Relaxed structures from a DFT study of interstitial H in amorphous In-Ga-Zn oxide (In:Ga:Zn = 2:1:2)

They can include metastable forms and reference structures, such as a clean host or a free molecule. Learned potentials proposed many of the starting structures, and made any amorphous part.

A periodic cell (Ga14HIn28O91Zn28, charge +1), relaxed in r2SCAN:
162
Lattice="12.712 0 0 0 12.712 0 0 0 12.712" pbc="T T T"
In 6.491 3.417 0.055
Ga 1.731 4.339 0.052
O 2.274 2.567 0.158
In 8.904 5.658 0.399
O 7.865 7.477 0.36
In 0.553 11.904 0.409
O 7.86 1.932 0.598
O 10.226 0.431 0.746
O 7.387 11.729 0.735
O 9.944 3.552 0.775
Zn 11.8 3.883 0.844
O 0.346 5.582 0.758
Zn 3.656 6.314 0.827
In 1.349 8.812 0.978
O 9.691 9.792 0.966
O 5.129 2.115 1.094
Zn 6.146 8.358 1.188
O 5.401 6.554 1.444
Zn 3.747 11.175 1.463
Zn 6.469 0.605 1.65
O 10.412 6.634 1.617
O 2.736 4.781 1.679
Ga 10.675 8.465 1.697
O 0.115 0.659 1.784
O 7.377 4.566 1.758
O 1.841 10.796 1.855
O 4.527 9.46 1.975
Zn 3.761 3.158 2.106
Zn 8.273 10.523 2.079
In 8.699 2.986 2.432
O 1.807 7.45 2.548
In 11.018 0.139 2.644
O 12.598 3.483 2.618
O 12.233 9.133 2.579
O 4.981 12.156 2.684
Ga 0.971 1.959 2.783
Ga 6.112 5.599 2.821
O 6.992 9.299 2.803
O 2.736 1.772 2.931
In 1.069 5.343 2.872
O 9.491 11.559 3.219
O 7.231 1.633 3.315
O 5.113 4.033 3.407
In 3.536 8.337 3.449
Ga 5.705 10.567 3.443
Zn 10.451 6.309 3.616
O 9.85 8.437 3.631
O 9.968 1.602 3.731
O 9.683 4.433 3.711
Zn 1.386 10.764 3.711
Zn 3.686 0.393 3.93
Ga 0.308 8.054 3.87
O 12.372 6.366 4.006
O 7.259 6.327 4.147
O 4.617 6.713 4.092
Zn 7.989 8.227 4.109
O 12.246 11.629 4.137
Ga 5.943 2.586 4.29
O 0.258 1.712 4.538
O 2.067 4.508 4.507
In 10.686 10.19 4.487
In 8.397 0.203 4.574
In 11.139 3.136 4.591
O 1.744 9.01 4.623
O 4.533 9.77 4.628
O 6.899 11.424 4.627
Zn 3.835 5.013 4.694
O 2.27 12.091 4.851
O 4.801 1.445 5.106
Ga 0.619 0.055 5.26
In 8.35 4.958 5.424
O 6.822 3.499 5.603
O 12 8.745 5.642
Zn 1.465 3.254 5.689
O 10.069 6.25 5.808
In 5.837 7.062 5.811
O 9.552 11.33 5.868
O 7.357 8.617 5.983
O 9.565 3.427 6.291
O 12.267 3.657 6.252
O 7.667 0.653 6.524
O 4.561 5.323 6.468
Zn 1.119 8.706 6.509
In 3.956 10.126 6.528
In 7.438 10.724 6.511
Zn 5.693 0.63 6.601
Ga 10.907 7.651 6.66
O 12.598 12.627 6.922
O 7.31 5.897 7.109
O 4.599 8.179 7.083
Zn 10.596 12.236 7.145
O 1.757 2.121 7.167
O 5.396 11.461 7.248
Zn 8.64 2.108 7.431
In 5.802 3.897 7.383
In 10.762 4.718 7.421
O 2.091 10.165 7.366
Zn 8.063 7.636 7.643
O 9.728 8.656 7.644
O 1.687 7.361 7.745
In 12.44 2.094 7.821
O 10.411 1.323 8.011
O 4.858 1.986 8.003
In 3.723 6.534 8.053
O 11.574 6.618 8.084
Ga 3.053 1.617 8.35
O 8.048 10.633 8.441
In 0.972 11.69 8.506
O 7.341 2.982 8.681
O 2.902 12.54 8.677
O 2.596 4.911 8.778
In 0.703 5.754 8.776
O 12.229 3.945 8.937
O 10.88 11.333 8.857
Zn 2.313 9.01 9.089
Ga 9.713 9.921 9.054
Zn 4.654 11.665 9.09
O 9.622 4.887 9.179
O 5.439 5.091 9.168
H 11.697 8.5 9.352
O 0.113 0.816 9.537
Zn 6.162 1.728 9.643
In 7.566 5.033 9.583
O 0.624 9.921 9.554
O 8.133 7.223 9.651
Zn 10.151 6.748 9.765
O 3.536 7.616 9.867
Zn 7.742 11.805 9.886
In 10.754 0.427 9.976
O 11.033 8.668 10.045
O 3.726 10.248 10.04
O 2.801 2.298 10.08
In 3.903 4.108 10.215
O 6.003 12.547 10.228
Zn 10.993 4.05 10.54
O 0.48 6.632 10.675
O 8.843 10.12 10.802
O 8.928 0.192 10.975
In 0.971 1.956 11.096
O 10.629 2.236 11.076
O 5.264 2.69 11.145
Zn 2.297 6.868 11.118
Zn 4.302 8.779 11.249
Ga 12.375 9.732 11.161
Zn 2.737 11.307 11.221
In 7.767 8.438 11.316
O 7.657 4.693 11.635
O 10.557 5.835 11.551
O 1.822 0.186 11.809
O 0.124 3.674 11.835
O 3.091 5.186 11.796
O 11.625 11.358 11.776
O 5.98 9.346 11.978
O 1.308 10.177 12.086
Zn 6.027 11.348 12.111
In 3.846 1.375 12.217
Ga 12.114 6.578 12.195
In 9.524 11.426 12.416
Ga 9.509 1.834 12.466
O 4.24 12.022 12.48
O 2.987 7.921 12.63
O 12.142 8.383 12.659

A periodic cell (Ga14HIn28O91Zn28, charge +1), relaxed in HSE06:
162
Lattice="12.712 0 0 0 12.712 0 0 0 12.712" pbc="T T T"
Ga 1.734 4.333 0.043
O 2.306 2.574 0.131
In 6.51 3.398 0.056
O 7.845 7.45 0.343
In 8.909 5.659 0.396
In 0.573 11.898 0.404
O 7.874 1.929 0.605
O 10.233 0.409 0.742
O 0.346 5.567 0.74
O 7.376 11.745 0.738
O 9.95 3.538 0.785
Zn 11.807 3.87 0.832
Zn 3.668 6.305 0.816
In 1.385 8.808 0.939
O 9.661 9.775 0.959
O 5.143 2.133 1.11
Zn 6.132 8.353 1.199
O 5.392 6.552 1.485
Zn 3.748 11.165 1.476
O 10.373 6.644 1.642
Zn 6.469 0.606 1.667
O 2.728 4.784 1.669
O 0.113 0.624 1.8
O 7.384 4.553 1.755
Ga 10.6 8.469 1.777
O 1.829 10.778 1.843
O 4.504 9.444 1.987
Zn 3.757 3.171 2.124
Zn 8.258 10.549 2.069
In 8.703 2.983 2.429
O 1.797 7.47 2.526
In 11.008 0.13 2.64
O 12.617 3.48 2.596
O 12.176 9.143 2.595
O 4.974 12.147 2.697
Ga 0.953 1.948 2.779
Ga 6.132 5.575 2.818
O 6.977 9.32 2.803
O 2.719 1.78 2.918
In 1.069 5.335 2.859
O 9.489 11.56 3.225
O 7.243 1.645 3.327
O 5.118 4.041 3.424
In 3.519 8.344 3.462
Ga 5.692 10.57 3.465
Zn 10.459 6.274 3.628
O 9.967 1.588 3.729
O 9.672 4.407 3.728
O 9.815 8.459 3.653
Zn 1.366 10.771 3.699
Ga 0.302 8.056 3.828
Zn 3.672 0.409 3.932
O 12.381 6.371 3.978
O 4.588 6.744 4.14
Zn 7.954 8.237 4.115
O 12.222 11.634 4.142
O 7.245 6.32 4.152
Ga 5.956 2.594 4.302
O 0.233 1.718 4.533
O 2.065 4.519 4.499
In 10.687 10.19 4.494
In 8.395 0.191 4.572
In 11.099 3.11 4.621
O 1.716 9.009 4.602
O 4.492 9.798 4.63
O 6.903 11.417 4.642
Zn 3.83 5.031 4.71
O 2.234 12.117 4.816
O 4.815 1.443 5.094
Ga 0.593 0.061 5.25
In 8.342 4.967 5.435
O 6.817 3.514 5.617
Zn 1.426 3.26 5.663
O 11.978 8.748 5.652
O 10.068 6.246 5.804
In 5.834 7.047 5.824
O 9.558 11.322 5.87
O 7.336 8.62 5.994
O 9.555 3.446 6.303
O 12.24 3.644 6.251
O 7.68 0.663 6.504
O 4.556 5.318 6.494
Zn 1.112 8.719 6.492
In 3.991 10.1 6.549
In 7.453 10.716 6.514
Zn 5.706 0.622 6.586
Ga 10.896 7.648 6.663
O 12.61 12.624 6.925
O 7.298 5.908 7.095
O 4.612 8.168 7.092
O 1.75 2.145 7.161
O 5.406 11.453 7.243
Zn 10.606 12.227 7.153
O 2.115 10.165 7.35
Zn 8.637 2.114 7.428
In 5.812 3.907 7.398
In 10.757 4.722 7.427
O 1.676 7.354 7.717
Zn 8.038 7.641 7.667
O 9.722 8.628 7.676
In 12.449 2.104 7.828
O 10.426 1.333 7.996
O 4.864 1.994 7.989
In 3.692 6.545 8.035
O 11.572 6.608 8.073
Ga 3.058 1.634 8.323
O 8.054 10.624 8.435
In 1 11.705 8.488
O 7.344 2.982 8.689
O 2.907 12.56 8.66
O 2.598 4.943 8.804
In 0.699 5.76 8.762
O 12.226 3.956 8.921
O 10.853 11.348 8.874
Zn 2.317 9.033 9.076
Ga 9.715 9.918 9.063
Zn 4.666 11.682 9.082
O 9.617 4.898 9.178
O 5.462 5.061 9.191
H 11.708 8.51 9.35
O 0.111 0.827 9.538
O 0.633 9.956 9.542
Zn 6.145 1.736 9.647
In 7.575 5.016 9.612
O 8.117 7.21 9.675
Zn 10.148 6.757 9.767
O 3.529 7.634 9.836
Zn 7.759 11.799 9.884
In 10.749 0.461 9.952
O 2.807 2.321 10.042
O 11.053 8.676 10.046
O 3.738 10.268 10.031
In 3.909 4.107 10.214
O 6.024 12.545 10.219
Zn 10.999 4.051 10.536
O 0.504 6.599 10.66
O 8.84 10.1 10.805
O 8.963 0.159 10.978
In 1.015 1.953 11.077
O 10.591 2.245 11.064
Zn 2.325 6.843 11.093
O 5.257 2.681 11.165
Zn 4.304 8.785 11.224
Ga 12.413 9.73 11.16
Zn 2.76 11.326 11.226
In 7.761 8.434 11.324
O 10.571 5.843 11.559
O 7.666 4.676 11.651
O 1.829 0.198 11.818
O 0.14 3.637 11.832
O 3.104 5.172 11.794
O 11.654 11.325 11.817
O 5.981 9.339 11.972
O 1.351 10.189 12.071
Zn 6.028 11.342 12.117
Ga 12.141 6.582 12.175
In 3.871 1.38 12.257
In 9.565 11.401 12.402
Ga 9.519 1.817 12.476
O 4.247 12.038 12.497
O 3.005 7.905 12.605
O 12.225 8.378 12.621

A periodic cell (Ga14HIn28O91Zn28, charge +1), relaxed in r2SCAN:
162
Lattice="12.712 0 0 0 12.712 0 0 0 12.712" pbc="T T T"
In 6.517 3.434 0.027
Ga 1.791 4.299 0.035
O 2.477 2.553 0.069
O 7.967 7.51 0.34
In 0.475 11.901 0.315
In 8.924 5.662 0.369
O 7.895 1.962 0.554
O 10.229 0.501 0.747
O 9.963 3.592 0.734
O 0.359 5.575 0.718
Zn 11.827 3.854 0.787
Zn 3.627 6.346 0.813
In 1.268 8.823 0.924
O 9.744 9.874 0.981
O 7.357 11.759 0.985
O 5.179 2.072 1.062
Zn 6.179 8.279 1.205
O 5.395 6.501 1.401
Zn 3.76 11.168 1.43
O 10.425 6.635 1.611
O 0.129 0.637 1.746
Zn 6.429 0.608 1.712
O 7.386 4.564 1.737
O 2.739 4.763 1.655
Ga 10.661 8.471 1.653
O 1.826 10.8 1.74
Zn 3.764 3.108 2.005
O 4.535 9.47 1.99
Zn 8.318 10.467 2.172
In 8.714 2.971 2.384
O 1.801 7.446 2.503
O 12.256 9.129 2.508
In 11.027 0.15 2.632
O 12.606 3.476 2.572
O 4.93 12.134 2.711
Ga 0.965 1.953 2.756
In 1.06 5.34 2.83
Ga 6.11 5.579 2.799
O 6.989 9.252 2.815
O 2.729 1.786 2.926
O 7.236 1.645 3.31
O 9.52 11.575 3.252
O 5.096 4.019 3.364
In 3.526 8.342 3.416
Ga 5.704 10.548 3.443
Zn 10.462 6.287 3.575
O 9.859 8.469 3.622
Zn 1.376 10.789 3.608
O 9.965 1.6 3.722
O 9.679 4.417 3.678
Ga 0.318 8.057 3.805
Zn 3.672 0.397 3.922
O 12.378 6.374 3.981
O 4.613 6.717 4.05
O 7.248 6.334 4.126
Zn 8.007 8.219 4.13
O 12.257 11.624 4.106
Ga 5.929 2.59 4.265
O 0.24 1.714 4.499
O 2.046 4.553 4.494
In 10.688 10.206 4.505
In 8.381 0.207 4.56
In 11.121 3.135 4.584
Zn 3.83 5.013 4.638
O 1.753 9.039 4.553
O 4.56 9.723 4.648
O 6.921 11.396 4.629
O 2.262 12.068 4.816
O 4.816 1.425 5.086
Ga 0.623 0.064 5.213
In 8.341 4.961 5.383
O 6.823 3.506 5.561
O 12.041 8.75 5.581
Zn 1.444 3.289 5.658
O 10.079 6.23 5.739
In 5.801 7.116 5.778
O 9.562 11.338 5.899
O 7.337 8.645 5.996
O 12.253 3.667 6.236
O 9.558 3.435 6.278
O 4.544 5.357 6.418
Zn 1.175 8.675 6.408
O 7.684 0.639 6.538
In 3.95 10.165 6.516
Zn 5.705 0.645 6.604
Ga 10.953 7.619 6.557
In 7.465 10.752 6.562
O 12.604 12.687 6.874
O 1.744 2.16 7.133
O 7.295 5.917 7.064
O 4.55 8.2 7.089
Zn 10.604 12.331 7.104
O 5.426 11.45 7.249
In 5.824 3.972 7.331
Zn 8.646 2.123 7.427
In 10.745 4.746 7.398
O 2.041 10.171 7.361
O 9.759 8.664 7.463
Zn 8.063 7.658 7.612
O 1.689 7.392 7.721
In 12.445 2.132 7.83
O 4.866 2.072 7.903
O 10.424 1.347 8.043
In 3.734 6.507 8.042
O 11.589 6.65 8.024
Ga 3.086 1.653 8.257
In 0.984 11.751 8.436
O 8.179 10.643 8.523
O 2.915 12.557 8.521
O 7.369 3.087 8.626
O 2.564 4.915 8.77
In 0.683 5.782 8.755
H 12.612 9.357 8.842
Ga 9.861 9.915 8.826
O 11.032 11.337 8.754
O 12.203 3.977 8.922
Zn 2.378 8.974 8.996
O 9.617 5.025 9.14
O 5.41 5.135 9.132
Zn 4.619 11.705 9.101
O 0.163 0.794 9.53
Zn 6.182 1.848 9.545
O 0.468 9.783 9.501
In 7.558 5.124 9.555
O 8.082 7.303 9.597
Zn 10.199 6.912 9.748
O 3.492 7.581 9.855
Zn 7.662 11.901 9.897
O 5.948 0.02 10.024
In 10.803 0.391 10.004
O 2.864 2.27 10.005
O 3.652 10.236 9.986
In 3.899 4.118 10.203
O 10.544 8.88 10.243
Zn 10.906 4.086 10.472
O 0.412 6.683 10.638
O 8.954 0.293 10.946
O 10.701 2.272 11.044
In 1.089 1.922 11.081
O 5.299 2.745 11.113
Zn 2.228 6.856 11.105
Zn 4.245 8.721 11.221
Ga 12.053 9.665 11.182
In 7.767 8.473 11.291
O 7.969 10.511 11.281
Zn 2.753 11.205 11.309
O 10.547 5.828 11.507
O 7.664 4.726 11.595
O 11.486 11.414 11.698
O 1.889 0.132 11.813
O 3.091 5.219 11.768
O 0.231 3.608 11.858
O 1.117 10.151 11.959
In 4.009 1.283 12.128
O 5.853 9.084 12.08
Ga 12.09 6.54 12.186
Zn 6.19 11.035 12.303
Ga 9.529 1.881 12.397
O 4.378 11.907 12.415
In 9.365 11.544 12.496
O 2.894 7.929 12.612
O 12.027 8.35 12.648

A periodic cell (Ga14HIn28O91Zn28, charge +1), relaxed in HSE06:
162
Lattice="12.712 0 0 0 12.712 0 0 0 12.712" pbc="T T T"
O 2.503 2.545 0.038
In 6.535 3.416 0.024
Ga 1.795 4.283 0.028
O 7.937 7.486 0.318
In 0.477 11.89 0.315
In 8.925 5.665 0.361
O 7.908 1.961 0.554
O 10.226 0.483 0.745
O 9.966 3.583 0.739
O 0.362 5.566 0.696
Zn 11.833 3.847 0.773
Zn 3.617 6.344 0.823
In 1.271 8.812 0.917
O 9.746 9.878 0.991
O 7.361 11.767 0.976
O 5.195 2.09 1.08
Zn 6.158 8.281 1.217
O 5.374 6.509 1.447
Zn 3.76 11.16 1.448
O 2.73 4.751 1.644
O 10.383 6.647 1.623
Zn 6.433 0.604 1.734
O 7.386 4.554 1.728
Ga 10.654 8.474 1.669
O 1.818 10.787 1.725
O 0.114 0.595 1.765
Zn 3.766 3.115 2.034
O 4.522 9.463 2.015
Zn 8.315 10.48 2.168
In 8.715 2.972 2.378
O 12.635 3.471 2.538
O 1.815 7.442 2.495
O 12.264 9.108 2.487
In 11.002 0.141 2.629
Ga 0.947 1.934 2.745
O 4.931 12.127 2.722
In 1.065 5.327 2.819
Ga 6.124 5.561 2.797
O 6.981 9.27 2.819
O 2.71 1.782 2.907
O 7.245 1.657 3.321
O 9.503 11.584 3.272
O 5.101 4.026 3.385
In 3.518 8.344 3.436
Ga 5.694 10.546 3.464
Zn 10.47 6.258 3.569
O 9.854 8.498 3.626
Zn 1.353 10.786 3.594
O 9.956 1.59 3.721
O 9.671 4.391 3.69
Ga 0.318 8.048 3.785
Zn 3.66 0.408 3.924
O 12.386 6.368 3.954
O 7.244 6.324 4.124
O 4.596 6.742 4.101
Zn 7.998 8.219 4.123
O 12.222 11.615 4.105
Ga 5.94 2.597 4.28
O 0.207 1.715 4.486
O 2.049 4.552 4.485
O 1.735 9.033 4.536
In 10.671 10.209 4.52
In 8.368 0.203 4.564
In 11.077 3.107 4.616
Zn 3.826 5.031 4.664
O 4.525 9.748 4.657
O 6.915 11.396 4.652
O 2.215 12.097 4.767
O 4.83 1.419 5.077
Ga 0.586 0.062 5.194
In 8.339 4.966 5.388
Zn 1.404 3.282 5.626
O 6.82 3.523 5.572
O 12.032 8.748 5.579
O 10.078 6.226 5.723
In 5.814 7.092 5.791
O 9.559 11.325 5.914
O 7.331 8.639 5.994
O 12.228 3.647 6.232
O 9.551 3.454 6.291
O 4.545 5.352 6.449
Zn 1.176 8.702 6.399
O 7.699 0.657 6.525
Ga 10.95 7.611 6.545
Zn 5.718 0.634 6.594
In 4.008 10.12 6.554
In 7.475 10.732 6.561
O 12.616 12.667 6.873
O 1.736 2.175 7.125
O 7.291 5.922 7.053
O 4.597 8.181 7.114
Zn 10.613 12.322 7.117
In 5.838 3.98 7.345
O 2.087 10.184 7.344
O 5.446 11.438 7.254
Zn 8.651 2.131 7.436
In 10.747 4.751 7.398
O 9.762 8.63 7.482
Zn 8.049 7.66 7.627
O 1.698 7.406 7.707
In 12.453 2.144 7.839
O 4.878 2.086 7.89
O 10.445 1.356 8.036
In 3.729 6.517 8.047
O 11.608 6.629 7.986
Ga 3.096 1.688 8.231
In 1.052 11.791 8.403
O 8.157 10.591 8.519
O 2.947 12.595 8.512
O 7.372 3.092 8.638
In 0.688 5.797 8.741
O 2.567 4.953 8.797
H 12.577 9.511 8.824
Ga 9.849 9.898 8.831
O 10.973 11.343 8.774
O 12.203 3.991 8.905
Zn 2.357 8.986 8.993
O 9.614 5.046 9.131
Zn 4.634 11.716 9.103
O 5.426 5.119 9.153
O 0.17 0.8 9.519
O 0.475 9.88 9.472
Zn 6.169 1.852 9.552
In 7.566 5.115 9.576
O 8.065 7.298 9.618
Zn 10.197 6.919 9.755
O 3.486 7.601 9.843
Zn 7.684 11.874 9.895
O 5.981 0.012 10.014
In 10.813 0.404 9.994
O 2.86 2.308 9.965
O 3.64 10.258 9.986
In 3.906 4.12 10.207
O 10.591 8.874 10.221
Zn 10.903 4.085 10.456
O 0.43 6.679 10.62
O 8.983 0.259 10.939
O 10.673 2.275 11.033
In 1.127 1.915 11.061
O 5.291 2.734 11.131
Zn 2.251 6.832 11.094
Zn 4.223 8.738 11.219
Ga 12.069 9.671 11.182
In 7.719 8.464 11.294
O 7.982 10.484 11.285
Zn 2.748 11.217 11.32
O 10.559 5.823 11.511
O 7.668 4.714 11.603
O 11.499 11.402 11.723
O 1.866 0.131 11.818
O 3.1 5.203 11.771
O 0.25 3.57 11.858
O 1.122 10.14 11.958
O 5.834 9.097 12.084
In 4.033 1.288 12.177
Ga 12.111 6.541 12.162
Zn 6.195 11.043 12.306
Ga 9.541 1.87 12.406
O 4.372 11.926 12.429
In 9.381 11.526 12.483
O 2.887 7.92 12.605
O 12.042 8.34 12.636

A periodic cell (Ga14HIn28O91Zn28, charge -1), relaxed in r2SCAN:
162
Lattice="12.712 0 0 0 12.712 0 0 0 12.712" pbc="T T T"
In 6.51 3.412 0.044
Ga 1.802 4.308 0.021
O 2.507 2.549 0.054
O 2.764 7.839 0.127
O 7.9 7.51 0.178
In 8.904 5.696 0.316
In 0.506 11.893 0.312
O 7.885 1.942 0.576
O 9.957 3.571 0.731
O 0.331 5.554 0.731
O 10.199 0.443 0.767
Zn 11.815 3.856 0.772
Zn 3.614 6.334 0.904
In 1.208 8.801 1.027
O 7.35 11.741 1.025
O 5.169 2.037 1.064
O 9.774 9.901 1.058
Zn 6.1 8.27 1.16
O 5.409 6.46 1.402
Ga 10.713 8.45 1.545
Zn 3.739 11.127 1.459
O 10.335 6.648 1.619
O 0.113 0.628 1.744
Zn 6.419 0.585 1.731
O 7.387 4.554 1.737
O 2.708 4.727 1.67
O 1.804 10.805 1.8
Zn 3.74 3.073 1.974
O 4.499 9.456 2.084
Zn 8.303 10.445 2.197
In 8.719 2.974 2.384
O 12.234 9.069 2.548
In 11.015 0.117 2.641
O 12.579 3.461 2.579
O 1.753 7.395 2.662
O 4.918 12.114 2.739
Ga 0.936 1.938 2.772
In 1.019 5.329 2.839
Ga 6.121 5.564 2.806
O 6.965 9.222 2.808
O 2.703 1.783 2.934
O 7.23 1.641 3.32
O 9.503 11.559 3.283
O 5.085 4.006 3.353
In 3.478 8.342 3.506
Ga 5.681 10.514 3.473
Zn 10.4 6.339 3.589
O 9.958 1.597 3.71
O 9.667 4.431 3.687
O 9.829 8.431 3.707
Zn 1.358 10.783 3.661
Zn 3.654 0.389 3.924
Ga 0.284 8.015 3.889
O 12.308 6.329 4.003
O 7.246 6.319 4.138
O 4.614 6.713 4.058
O 12.227 11.607 4.141
Zn 7.973 8.228 4.156
Ga 5.92 2.585 4.264
O 0.198 1.703 4.503
O 2.033 4.572 4.499
In 10.657 10.176 4.535
In 8.369 0.194 4.566
In 11.111 3.139 4.579
Zn 3.826 5.005 4.619
O 1.707 9.061 4.605
O 6.931 11.357 4.645
O 4.547 9.724 4.712
O 2.231 12.103 4.817
O 4.804 1.421 5.081
Ga 0.595 0.065 5.244
In 8.343 4.946 5.397
O 6.801 3.512 5.558
O 12.016 8.712 5.609
Zn 1.424 3.344 5.683
O 10.065 6.204 5.824
In 5.803 7.084 5.793
O 9.559 11.356 5.916
O 7.319 8.632 6.032
O 12.235 3.662 6.244
O 9.553 3.41 6.265
O 4.515 5.334 6.416
O 7.674 0.651 6.53
Zn 1.116 8.723 6.481
Zn 5.698 0.648 6.599
Ga 10.94 7.604 6.629
In 3.973 10.136 6.605
In 7.479 10.744 6.6
O 12.603 12.694 6.911
O 1.736 2.205 7.124
O 7.279 5.894 7.061
O 4.548 8.156 7.081
Zn 10.598 12.342 7.131
In 5.816 3.983 7.339
O 2.062 10.163 7.349
O 5.454 11.463 7.254
Zn 8.654 2.112 7.434
In 10.743 4.713 7.424
O 9.742 8.704 7.444
Zn 8.061 7.647 7.639
O 1.635 7.321 7.669
In 12.453 2.118 7.847
O 4.862 2.082 7.892
In 3.651 6.509 8.002
O 10.42 1.365 8.069
O 11.542 6.625 8.107
Ga 3.073 1.682 8.237
O 2.89 12.593 8.422
O 8.228 10.674 8.547
In 0.968 11.702 8.497
O 7.363 3.067 8.611
O 2.568 4.89 8.77
In 0.684 5.781 8.813
Ga 9.915 9.908 8.846
O 11.005 11.382 8.78
O 12.243 3.962 8.94
Zn 2.167 8.986 9.076
Zn 4.585 11.822 9.071
O 9.639 4.858 9.172
O 5.434 5.123 9.153
O 0.165 0.819 9.544
Zn 6.178 1.863 9.547
H 6.259 8.709 9.545
O 0.536 9.929 9.512
In 7.597 5.076 9.556
O 8.251 7.183 9.571
Zn 10.246 6.901 9.785
O 3.443 7.649 9.78
O 3.668 10.317 9.868
Zn 7.632 11.868 9.945
O 5.941 0.05 10.033
In 10.813 0.383 10.037
O 2.881 2.266 10
In 3.905 4.126 10.215
O 10.588 8.894 10.256
Zn 4.848 8.844 10.36
Zn 10.933 4.032 10.488
O 0.534 6.716 10.672
O 8.949 0.277 10.981
Ga 12.162 9.71 11.037
In 1.116 1.894 11.093
O 10.729 2.232 11.101
O 5.297 2.736 11.128
In 7.534 8.452 11.122
Zn 2.37 7.001 11.199
O 7.928 10.479 11.322
Zn 2.796 11.033 11.374
O 10.609 5.808 11.5
O 7.678 4.668 11.595
O 11.521 11.421 11.691
O 1.931 0.083 11.784
O 3.106 5.23 11.77
O 0.253 3.59 11.862
O 1.147 10.114 12.048
In 4.011 1.233 12.108
O 5.682 9.1 12.132
Ga 12.154 6.554 12.154
Ga 9.514 1.826 12.415
Zn 6.169 10.966 12.398
In 9.387 11.473 12.476
O 4.367 11.872 12.453
O 12.002 8.344 12.658

A periodic cell (Ga14HIn28O91Zn28, charge -1), relaxed in HSE06:
162
Lattice="12.712 0 0 0 12.712 0 0 0 12.712" pbc="T T T"
O 2.525 2.538 0.035
In 6.53 3.392 0.041
Ga 1.805 4.289 0.018
O 7.869 7.484 0.148
O 2.751 7.821 0.112
In 8.902 5.702 0.304
In 0.506 11.885 0.309
O 7.898 1.939 0.582
O 9.961 3.557 0.741
O 0.33 5.538 0.716
O 10.205 0.428 0.766
Zn 11.822 3.84 0.767
Zn 3.603 6.327 0.909
In 1.217 8.793 1.013
O 7.358 11.75 1.025
O 5.185 2.056 1.086
O 9.779 9.899 1.056
Zn 6.085 8.271 1.172
O 5.385 6.472 1.453
Ga 10.742 8.45 1.49
Zn 3.743 11.12 1.47
O 10.297 6.67 1.614
O 7.383 4.546 1.727
O 2.699 4.716 1.662
O 0.103 0.586 1.765
Zn 6.424 0.583 1.757
O 1.797 10.791 1.779
Zn 3.744 3.082 2.008
O 4.485 9.45 2.107
Zn 8.306 10.449 2.192
In 8.719 2.98 2.381
O 12.237 9.055 2.523
In 10.995 0.111 2.642
O 12.598 3.453 2.563
O 1.762 7.392 2.652
O 4.92 12.108 2.748
Ga 0.922 1.92 2.765
In 1.021 5.322 2.831
Ga 6.133 5.546 2.808
O 6.96 9.238 2.813
O 2.687 1.776 2.918
O 7.241 1.655 3.333
O 9.494 11.564 3.297
O 5.089 4.014 3.377
In 3.47 8.344 3.522
Ga 5.673 10.513 3.488
Zn 10.396 6.35 3.579
Zn 1.334 10.782 3.64
O 9.955 1.593 3.706
O 9.657 4.424 3.692
O 9.817 8.435 3.762
Zn 3.645 0.397 3.927
Ga 0.28 8.011 3.867
O 12.308 6.33 3.972
O 7.236 6.31 4.14
O 4.591 6.738 4.115
O 12.197 11.597 4.141
Zn 7.954 8.232 4.162
Ga 5.931 2.593 4.281
O 0.178 1.702 4.497
O 2.033 4.566 4.487
In 10.638 10.173 4.547
In 8.362 0.189 4.568
In 11.075 3.13 4.592
Zn 3.819 5.023 4.65
O 1.691 9.057 4.582
O 4.521 9.744 4.718
O 6.931 11.355 4.658
O 2.193 12.12 4.776
O 4.818 1.416 5.072
Ga 0.565 0.06 5.227
In 8.339 4.954 5.401
Zn 1.383 3.325 5.643
O 6.797 3.53 5.572
O 12.017 8.705 5.606
O 10.067 6.192 5.828
In 5.806 7.068 5.812
O 9.558 11.35 5.926
O 7.301 8.632 6.042
O 12.21 3.646 6.234
O 9.546 3.426 6.266
O 7.688 0.668 6.514
O 4.513 5.333 6.452
Zn 1.122 8.743 6.466
Zn 5.712 0.645 6.594
Ga 10.939 7.599 6.616
In 4.016 10.109 6.625
In 7.486 10.731 6.597
O 12.613 12.687 6.908
O 7.274 5.903 7.05
O 1.728 2.225 7.121
O 4.573 8.148 7.104
Zn 10.606 12.339 7.141
O 2.099 10.172 7.331
O 5.467 11.456 7.251
Zn 8.657 2.124 7.437
In 5.829 3.995 7.357
In 10.742 4.719 7.417
O 9.748 8.685 7.453
O 1.632 7.329 7.654
Zn 8.057 7.647 7.651
In 12.458 2.129 7.849
O 4.868 2.096 7.882
In 3.631 6.527 8.001
O 10.438 1.376 8.062
O 11.549 6.617 8.089
Ga 3.078 1.709 8.216
O 2.909 12.623 8.418
O 8.214 10.637 8.539
In 1.014 11.734 8.468
O 7.367 3.072 8.621
O 2.571 4.928 8.797
In 0.683 5.79 8.799
Ga 9.912 9.901 8.842
O 10.964 11.394 8.799
O 12.242 3.976 8.92
Zn 2.175 9.014 9.062
Zn 4.6 11.836 9.065
O 9.636 4.865 9.156
O 5.458 5.099 9.181
O 0.169 0.831 9.537
O 0.56 9.993 9.493
Zn 6.164 1.873 9.553
In 7.608 5.068 9.578
O 8.252 7.175 9.585
H 6.251 8.671 9.586
Zn 10.25 6.907 9.779
O 3.426 7.665 9.774
O 3.675 10.339 9.872
Zn 7.657 11.852 9.943
O 5.975 0.046 10.012
In 10.82 0.401 10.028
O 2.877 2.3 9.967
In 3.911 4.129 10.217
O 10.63 8.899 10.236
Zn 4.815 8.849 10.408
Zn 10.921 4.031 10.467
O 0.534 6.699 10.658
O 8.976 0.253 10.981
Ga 12.181 9.744 11.006
In 1.151 1.889 11.073
O 10.703 2.237 11.092
O 5.288 2.724 11.149
In 7.506 8.452 11.121
Zn 2.373 6.968 11.187
O 7.945 10.463 11.325
Zn 2.788 11.056 11.369
O 10.612 5.804 11.499
O 7.689 4.649 11.604
O 11.533 11.422 11.702
O 1.912 0.085 11.79
O 3.11 5.211 11.772
O 0.27 3.551 11.868
O 1.142 10.107 12.039
Ga 12.165 6.541 12.138
In 4.03 1.242 12.162
O 5.677 9.126 12.155
Ga 9.526 1.816 12.427
Zn 6.18 10.984 12.401
In 9.404 11.462 12.466
O 4.362 11.896 12.464
O 12.016 8.324 12.652
